Trigonal Au2TiF6 from first principles

Au2TiF6 was derived from Ag2TiF6 (P-31m; itself a constructed crystal) by replacing Ag by Au.

Our DFT code relaxed the cell in r2SCAN, with our DFT code's soft PAW datasets, plane waves to 500 eV, Gaussian smearing of 0.02 eV. A copy was also relaxed with the hybrid HSE06 (our DFT code), PBEsol (our DFT code) and LDA+U (Quantum ESPRESSO; U = 5.5 eV on Cu 3d and 3 eV on Ti 3d with ortho-atomic projectors).

Computing times, on virtual CPUs of a shared AMD EPYC server
Method | k-points | One run
r2SCAN (our DFT code) | 5×5×5 | 25 s on 1 CPU
r2SCAN (VASP) | 5×5×5 | not given
PBEsol (our DFT code) | 5×5×5 | 15 s on 1 CPU
LDA+U (Quantum ESPRESSO) | 5×5×5 | not given
MS2 (VASP) | 5×5×5 | not given
TASK (VASP) | 5×5×5 | not given
HSE06 (our DFT code) | 5×5×5 | 55 s on 2 CPUs
r2SCANh (VASP) | 3×3×3 | not given
One run is the wall time to compute the 9-atom cell from scratch, at fixed geometry with those k-points, plus any analysis of its bands, orbitals and charges, which differs between methods.

The cell's proportions changed by 31% as it relaxed. A machine-learned potential finds that this structure, once disturbed, distorts and gains at least 94 meV per atom.

Property | r2SCAN | HSE06 | PBEsol | LDA+U
Band gap (eV) | 0.94 | 2.32 | 0.54 | 0.44
Formation energy (eV/atom) | −2.199 | −2.106 | −1.942 | n/a
Volume per atom (Å³) | 13.87 | 15.06 | 13.65 | 12.86
Harmonic-mean electron mass (m_e) | 0.822 | n/a | 0.773 | n/a
Highest TO phonon at Γ (cm⁻¹) | 599 | 611 | 584 | n/a

In r2SCAN the gap is indirect; the valence edge is mainly Au d.

At 0 K, r2SCAN finds it unstable, with imaginary vibration at the zone centre (down to 27i cm⁻¹), though HSE06 finds no imaginary vibration at the zone centre.

data_Au2TiF6
_symmetry_space_group_name_H-M 'P-31m'
_symmetry_Int_Tables_number 162
_cell_length_a 4.953
_cell_length_b 4.953
_cell_length_c 5.876
_cell_angle_alpha 90
_cell_angle_beta 90
_cell_angle_gamma 120
loop_
_atom_site_label
_atom_site_fract_x
_atom_site_fract_y
_atom_site_fract_z
F1 0 0.3054 0.3112
Ti1 0 0 0.5
Au1 0.3333 0.6667 0

Ti has 6 F at 1.88 Å.